Relaxed structures from a DFT study of MoO2I adsorbed on Si-terminated tetragonal MoSi2(112)

They can include metastable forms and reference structures, such as a clean host or a free molecule. Learned potentials proposed many of the starting structures, and made any amorphous part.

A slab (IMo25O2Si60), relaxed in rev-vdW-DF2 with the first 48 atoms held:
88
Lattice="12.8556 0 0 -3.222 9.6417 0 0 0 25" pbc="T T F"
Si 3.178 3.18 6
Si 9.606 3.18 6
Si -0.039 6.394 6
Si 6.389 6.394 6
Si 3.172 9.608 6
Si 9.6 9.608 6
Si 5.609 2.397 6.673
Si 12.036 2.397 6.673
Si 2.392 5.611 6.673
Si 8.82 5.611 6.673
Si -0.825 8.825 6.673
Si 5.603 8.825 6.673
Mo 1.581 1.583 7.321
Mo 8.009 1.583 7.321
Mo 4.793 4.797 7.321
Mo 11.22 4.797 7.321
Mo 1.576 8.011 7.321
Mo 8.004 8.011 7.321
Si 3.982 0.769 7.968
Si 10.41 0.769 7.968
Si 0.765 3.983 7.968
Si 7.193 3.983 7.968
Si 3.977 7.197 7.968
Si 10.404 7.197 7.968
Si 3.196 3.199 8.641
Si 9.624 3.199 8.641
Si -0.02 6.413 8.641
Si 6.407 6.413 8.641
Si 3.191 9.627 8.641
Si 9.619 9.627 8.641
Mo 5.597 2.385 9.289
Mo 12.024 2.385 9.289
Mo 2.38 5.599 9.289
Mo 8.808 5.599 9.289
Mo -0.836 8.813 9.289
Mo 5.591 8.813 9.289
Si 1.57 1.571 9.937
Si 7.997 1.571 9.937
Si 4.781 4.785 9.937
Si 11.209 4.785 9.937
Si 1.564 7.999 9.937
Si 7.992 7.999 9.937
Si 4 0.787 10.609
Si 10.428 0.787 10.609
Si 0.784 4.001 10.609
Si 7.212 4.001 10.609
Si 3.995 7.215 10.609
Si 10.423 7.215 10.609
Mo 3.193 3.19 11.244
Mo 9.614 3.189 11.277
Mo -0.027 6.399 11.29
Mo 6.402 6.402 11.289
Mo 3.179 9.624 11.272
Mo 9.613 9.617 11.269
Si 5.62 2.388 11.849
Si -0.825 8.827 11.847
Si 12.026 2.405 11.855
Si 2.392 5.601 11.858
Si 8.781 5.628 11.893
Si 5.604 8.837 11.871
Si 4.781 4.81 12.537
Si -1.582 4.758 12.649
Si 1.588 1.554 12.698
Si 7.98 1.586 12.679
Si 1.584 7.993 12.734
Si 8.043 8.04 12.712
Mo 4.031 0.797 13.176
Mo 10.448 0.829 13.165
Mo 0.826 4.018 13.179
Mo 7.205 3.994 13.211
Mo 3.987 7.201 13.172
Mo -2.398 7.25 13.173
Si 3.19 3.169 13.801
Si 9.549 3.037 13.914
Si -0.017 6.369 13.893
Si 6.325 6.725 13.864
Si 3.189 9.586 13.87
Si 9.64 9.564 13.886
Si -0.519 2.259 14.322
Si 9.452 5.324 14.312
Si -0.592 8.751 14.324
Si 5.566 9.024 14.4
Si 5.583 2.395 14.469
Si 2.438 5.674 14.502
O 6.766 5.425 14.87
Mo 4.797 4.807 15.023
O 3.125 5.216 15.982
I 5.593 2.798 17.046

A slab (IMo25O2Si60), relaxed in rev-vdW-DF2 with the first 48 atoms held:
88
Lattice="12.8556 0 0 -3.222 9.6417 0 0 0 25" pbc="T T F"
Si 3.178 3.18 6
Si 9.606 3.18 6
Si -0.039 6.394 6
Si 6.389 6.394 6
Si 3.172 9.608 6
Si 9.6 9.608 6
Si 5.609 2.397 6.673
Si 12.036 2.397 6.673
Si 2.392 5.611 6.673
Si 8.82 5.611 6.673
Si -0.825 8.825 6.673
Si 5.603 8.825 6.673
Mo 1.581 1.583 7.321
Mo 8.009 1.583 7.321
Mo 4.793 4.797 7.321
Mo 11.22 4.797 7.321
Mo 1.576 8.011 7.321
Mo 8.004 8.011 7.321
Si 3.982 0.769 7.968
Si 10.41 0.769 7.968
Si 0.765 3.983 7.968
Si 7.193 3.983 7.968
Si 3.977 7.197 7.968
Si 10.404 7.197 7.968
Si 3.196 3.199 8.641
Si 9.624 3.199 8.641
Si -0.02 6.413 8.641
Si 6.407 6.413 8.641
Si 3.191 9.627 8.641
Si 9.619 9.627 8.641
Mo 5.597 2.385 9.289
Mo 12.024 2.385 9.289
Mo 2.38 5.599 9.289
Mo 8.808 5.599 9.289
Mo -0.836 8.813 9.289
Mo 5.591 8.813 9.289
Si 1.57 1.571 9.937
Si 7.997 1.571 9.937
Si 4.781 4.785 9.937
Si 11.209 4.785 9.937
Si 1.564 7.999 9.937
Si 7.992 7.999 9.937
Si 4 0.787 10.609
Si 10.428 0.787 10.609
Si 0.784 4.001 10.609
Si 7.212 4.001 10.609
Si 3.995 7.215 10.609
Si 10.423 7.215 10.609
Mo 3.184 9.616 11.244
Mo 3.199 3.194 11.289
Mo 9.61 3.182 11.277
Mo -0.033 6.403 11.265
Mo 6.398 6.424 11.286
Mo 9.618 9.615 11.26
Si 5.632 2.376 11.848
Si 12.034 2.396 11.846
Si 2.402 5.606 11.847
Si 8.81 5.616 11.848
Si -0.822 8.823 11.844
Si 5.584 8.846 11.849
Si 7.986 1.559 12.63
Si 1.571 1.577 12.734
Si 4.796 4.799 12.74
Si 11.227 4.796 12.7
Si 1.562 8.008 12.707
Si 8.01 8.015 12.735
Mo 10.434 0.812 13.146
Mo 7.241 3.996 13.146
Mo 4.021 0.792 13.16
Mo 0.797 4.026 13.181
Mo -2.416 7.243 13.18
Mo 4.013 7.229 13.166
Si 3.133 3.207 13.885
Si 6.431 6.338 13.89
Si -0.066 6.414 13.867
Si 3.154 9.585 13.858
Si 9.594 9.627 13.867
Si 9.608 3.148 13.955
Si -0.766 2.441 14.328
Si 9.01 5.529 14.323
Si 2.327 5.825 14.316
Si -0.797 8.936 14.323
Si 5.47 2.608 14.377
Si 5.828 8.685 14.382
Mo 8.023 1.596 15.236
O 6.302 2.299 15.8
O 5.527 9.538 15.801
I 9.32 3.067 17.188

A slab (IMo25O2Si60), relaxed in rev-vdW-DF2 with the first 48 atoms held:
88
Lattice="12.8556 0 0 -3.222 9.6417 0 0 0 25" pbc="T T F"
Si 3.178 3.18 6
Si 9.606 3.18 6
Si -0.039 6.394 6
Si 6.389 6.394 6
Si 3.172 9.608 6
Si 9.6 9.608 6
Si 5.609 2.397 6.673
Si 12.036 2.397 6.673
Si 2.392 5.611 6.673
Si 8.82 5.611 6.673
Si -0.825 8.825 6.673
Si 5.603 8.825 6.673
Mo 1.581 1.583 7.321
Mo 8.009 1.583 7.321
Mo 4.793 4.797 7.321
Mo 11.22 4.797 7.321
Mo 1.576 8.011 7.321
Mo 8.004 8.011 7.321
Si 3.982 0.769 7.968
Si 10.41 0.769 7.968
Si 0.765 3.983 7.968
Si 7.193 3.983 7.968
Si 3.977 7.197 7.968
Si 10.404 7.197 7.968
Si 3.196 3.199 8.641
Si 9.624 3.199 8.641
Si -0.02 6.413 8.641
Si 6.407 6.413 8.641
Si 3.191 9.627 8.641
Si 9.619 9.627 8.641
Mo 5.597 2.385 9.289
Mo 12.024 2.385 9.289
Mo 2.38 5.599 9.289
Mo 8.808 5.599 9.289
Mo -0.836 8.813 9.289
Mo 5.591 8.813 9.289
Si 1.57 1.571 9.937
Si 7.997 1.571 9.937
Si 4.781 4.785 9.937
Si 11.209 4.785 9.937
Si 1.564 7.999 9.937
Si 7.992 7.999 9.937
Si 4 0.787 10.609
Si 10.428 0.787 10.609
Si 0.784 4.001 10.609
Si 7.212 4.001 10.609
Si 3.995 7.215 10.609
Si 10.423 7.215 10.609
Mo 3.189 3.188 11.244
Mo 9.624 3.187 11.26
Mo -0.018 6.409 11.289
Mo 6.394 6.396 11.277
Mo 3.182 9.638 11.287
Mo 9.606 9.617 11.265
Si 5.589 2.418 11.849
Si 12.04 2.395 11.844
Si 2.416 5.59 11.848
Si 8.817 5.61 11.847
Si -0.815 8.82 11.847
Si 5.593 8.83 11.848
Si 4.769 4.773 12.63
Si 1.567 1.58 12.708
Si 8.015 1.587 12.737
Si 11.21 4.792 12.732
Si 1.579 8.013 12.74
Si 8.01 8.01 12.7
Mo 7.218 4.026 13.147
Mo 4.025 7.21 13.145
Mo 4.019 0.801 13.165
Mo 10.445 0.816 13.18
Mo 0.804 4.007 13.16
Mo -2.42 7.241 13.181
Si 3.158 3.159 13.857
Si 9.6 3.199 13.866
Si -0.083 6.422 13.885
Si 3.215 9.551 13.891
Si 9.573 9.629 13.867
Si 6.391 6.362 13.954
Si -0.794 2.512 14.322
Si 8.877 5.652 14.329
Si 5.799 8.739 14.323
Si -0.89 9.04 14.317
Si 5.833 2.257 14.382
Si 2.254 5.823 14.378
Mo 4.806 4.812 15.237
O 5.526 3.11 15.8
O 3.087 5.519 15.8
I 6.094 6.292 17.187

A slab (IMo25O2Si60, net moment 0.7 μB), relaxed in rev-vdW-DF2 with the first 48 atoms held:
88
Lattice="12.8556 0 0 -3.222 9.6417 0 0 0 25" pbc="T T F"
Si 3.178 3.18 6
Si 9.606 3.18 6
Si -0.039 6.394 6
Si 6.389 6.394 6
Si 3.172 9.608 6
Si 9.6 9.608 6
Si 5.609 2.397 6.673
Si 12.036 2.397 6.673
Si 2.392 5.611 6.673
Si 8.82 5.611 6.673
Si -0.825 8.825 6.673
Si 5.603 8.825 6.673
Mo 1.581 1.583 7.321
Mo 8.009 1.583 7.321
Mo 4.793 4.797 7.321
Mo 11.22 4.797 7.321
Mo 1.576 8.011 7.321
Mo 8.004 8.011 7.321
Si 3.982 0.769 7.968
Si 10.41 0.769 7.968
Si 0.765 3.983 7.968
Si 7.193 3.983 7.968
Si 3.977 7.197 7.968
Si 10.404 7.197 7.968
Si 3.196 3.199 8.641
Si 9.624 3.199 8.641
Si -0.02 6.413 8.641
Si 6.407 6.413 8.641
Si 3.191 9.627 8.641
Si 9.619 9.627 8.641
Mo 5.597 2.385 9.289
Mo 12.024 2.385 9.289
Mo 2.38 5.599 9.289
Mo 8.808 5.599 9.289
Mo -0.836 8.813 9.289
Mo 5.591 8.813 9.289
Si 1.57 1.571 9.937
Si 7.997 1.571 9.937
Si 4.781 4.785 9.937
Si 11.209 4.785 9.937
Si 1.564 7.999 9.937
Si 7.992 7.999 9.937
Si 4 0.787 10.609
Si 10.428 0.787 10.609
Si 0.784 4.001 10.609
Si 7.212 4.001 10.609
Si 3.995 7.215 10.609
Si 10.423 7.215 10.609
Mo 9.617 3.185 11.248
Mo 3.18 3.196 11.272
Mo -0.025 6.375 11.269
Mo 6.408 6.404 11.289
Mo 3.18 9.62 11.266
Mo 9.609 9.637 11.286
Si 5.609 2.407 11.845
Si 12.014 2.419 11.841
Si 5.601 8.821 11.846
Si 2.382 5.606 11.865
Si 8.837 5.592 11.85
Si -0.828 8.835 11.858
Si 11.201 4.776 12.575
Si 1.598 1.571 12.721
Si 8.011 1.579 12.717
Si 4.797 4.789 12.741
Si 1.593 8.007 12.712
Si 8.004 7.992 12.714
Mo -2.389 7.195 13.144
Mo 4.027 0.824 13.173
Mo 10.439 0.796 13.165
Mo 0.789 4.049 13.236
Mo 7.239 4.018 13.174
Mo 4.011 7.242 13.18
Si 3.219 3.169 13.869
Si 9.635 3.183 13.877
Si -0.005 6.419 13.888
Si 6.386 6.413 13.889
Si 9.668 9.448 13.892
Si 3.188 9.599 13.867
Si -0.526 2.047 14.253
Si 5.808 2.354 14.325
Si 5.654 8.904 14.328
Si 2.622 5.54 14.377
Si 8.763 5.745 14.43
Si -0.52 8.716 14.361
Mo -1.613 4.912 15.108
O -0.254 3.361 15.244
O 9.542 5.525 15.897
I -0.113 6.315 16.997
